Relaxed crystal structures

Tl2MoOF5 (I4mm), relaxed in HSE06+D3:
{"group": "I4mm", "cell": {"a": 6.335, "c": 9.036}, "sites": [["Tl", "4b", 0, 0.5, 0], ["Mo", "2a", 0, 0, 0.2544], ["O", "2a", 0, 0, 0.4414], ["F", "2a", 0, 0, 0.0318], ["F", "8c", 0.2166, 0.2166, 0.2301]]}

Hg3GeO2F6 (P-3m1), relaxed in HSE06+D3:
{"group": "P-3m1", "cell": {"a": 6.83, "c": 4.884}, "sites": [["Hg", "3e", 0.5, 0, 0], ["Ge", "1b", 0, 0, 0.5], ["O", "2d", "1/3", "2/3", 0.0996], ["F", "6i", 0.1254, 0.8746, 0.7092]]}

Pb2HgO2F2 (C2/m), relaxed in HSE06+D3:
{"group": "C2/m", "cell": {"a": 11.856, "b": 3.605, "c": 7.087, "beta": 121.23}, "sites": [["Pb", "4i", 0.1656, 0, 0.7295], ["Hg", "2a", 0, 0, 0], ["O", "4i", 0.1861, 0, 0.0691], ["F", "4i", 0.4877, 0, 0.2879]]}

Tl2TeO2F4 (C2/m), relaxed in HSE06+D3:
{"group": "C2/m", "cell": {"a": 11.327, "b": 5.889, "c": 5.155, "beta": 86.34}, "sites": [["Tl", "4i", 0.3246, 0, 0.7147], ["Te", "2a", 0, 0, 0], ["O", "4i", 0.1401, 0, 0.1486], ["F", "8j", 0.0598, 0.2353, 0.7658]]}

Tl2TeO2F4 (C2/m), relaxed in r2SCAN+rVV10:
{"group": "C2/m", "cell": {"a": 10.564, "b": 5.757, "c": 4.824, "beta": 92.48}, "sites": [["Tl", "4i", 0.3134, 0, 0.6976], ["Te", "2a", 0, 0, 0], ["O", "4i", 0.1532, 0, 0.1864], ["F", "8j", 0.062, 0.2427, 0.7625]]}

SbOF (Pbca), relaxed in HSE06+D3:
{"group": "Pbca", "cell": {"a": 5.485, "b": 12.145, "c": 11.597}, "sites": [["Sb", "8c", 0.1862, 0.2101, 0.1444], ["Sb", "8c", 0.2181, 0.5088, 0.3865], ["O", "8c", 0.0722, 0.085, 0.0472], ["O", "8c", 0.1261, 0.6263, 0.2634], ["F", "8c", 0, 0.6896, 0.0504], ["F", "8c", 0.0032, 0.0918, 0.8018]]}

Tl2NbOF5 (I4mm), relaxed in HSE06+D3:
{"group": "I4mm", "cell": {"a": 6.15, "c": 9.938}, "sites": [["Tl", "4b", 0, 0.5, 0], ["Nb", "2a", 0, 0, 0.2519], ["O", "2a", 0, 0, 0.4281], ["F", "2a", 0, 0, 0.0406], ["F", "8c", 0.2215, 0.2215, 0.2289]]}

Hg3TiO2F6 (R-3m), relaxed in HSE06+D3:
{"group": "R-3m", "cell": {"a": 7.205, "c": 11.541}, "sites": [["Hg", "9d", 0.5, 0, 0.5], ["Ti", "3b", 0, 0, 0.5], ["O", "6c", 0, 0, 0.1676], ["F", "18h", 0.1207, 0.8793, 0.5941]]}

Te2O3F2 (P-1), relaxed in HSE06+D3:
{"group": "P-1", "cell": {"a": 5.101, "b": 6.194, "c": 6.857, "alpha": 98.67, "beta": 110.21, "gamma": 92.78}, "sites": [["Te", "2i", 0.1144, 0.4038, 0.212], ["Te", "2i", 0.3687, 0.0249, 0.7587], ["O", "2i", 0.0203, 0.8682, 0.7088], ["O", "2i", 0.1404, 0.6827, 0.0656], ["O", "2i", 0.3855, 0.1492, 0.0677], ["F", "2i", 0.1712, 0.4546, 0.7093], ["F", "2i", 0.3981, 0.7998, 0.5282]]}

MoOF3 (Cmcm), relaxed in HSE06+D3:
{"group": "Cmcm", "cell": {"a": 8.63, "b": 5.522, "c": 5.501}, "sites": [["Mo", "4c", 0, 0.2214, 0.25], ["O", "4a", 0, 0, 0], ["F", "4b", 0, 0.5, 0], ["F", "8g", 0.2092, 0.2813, 0.25]]}

MoOF3 (Imm2), relaxed in HSE06+D3:
{"group": "Imm2", "cell": {"a": 7.83, "b": 3.953, "c": 4.319}, "sites": [["Mo", "2a", 0, 0, 0], ["O", "2a", 0, 0, 0.3792], ["F", "2b", 0, 0.5, 0.9147], ["F", "4c", 0.224, 0, 0.8522]]}

Hg3SnO2F6 (P-3m1), relaxed in HSE06+D3:
{"group": "P-3m1", "cell": {"a": 6.863, "c": 5.228}, "sites": [["Hg", "3e", 0.5, 0, 0], ["Sn", "1b", 0, 0, 0.5], ["O", "2d", "1/3", "2/3", 0.0928], ["F", "6i", 0.136, 0.864, 0.7146]]}
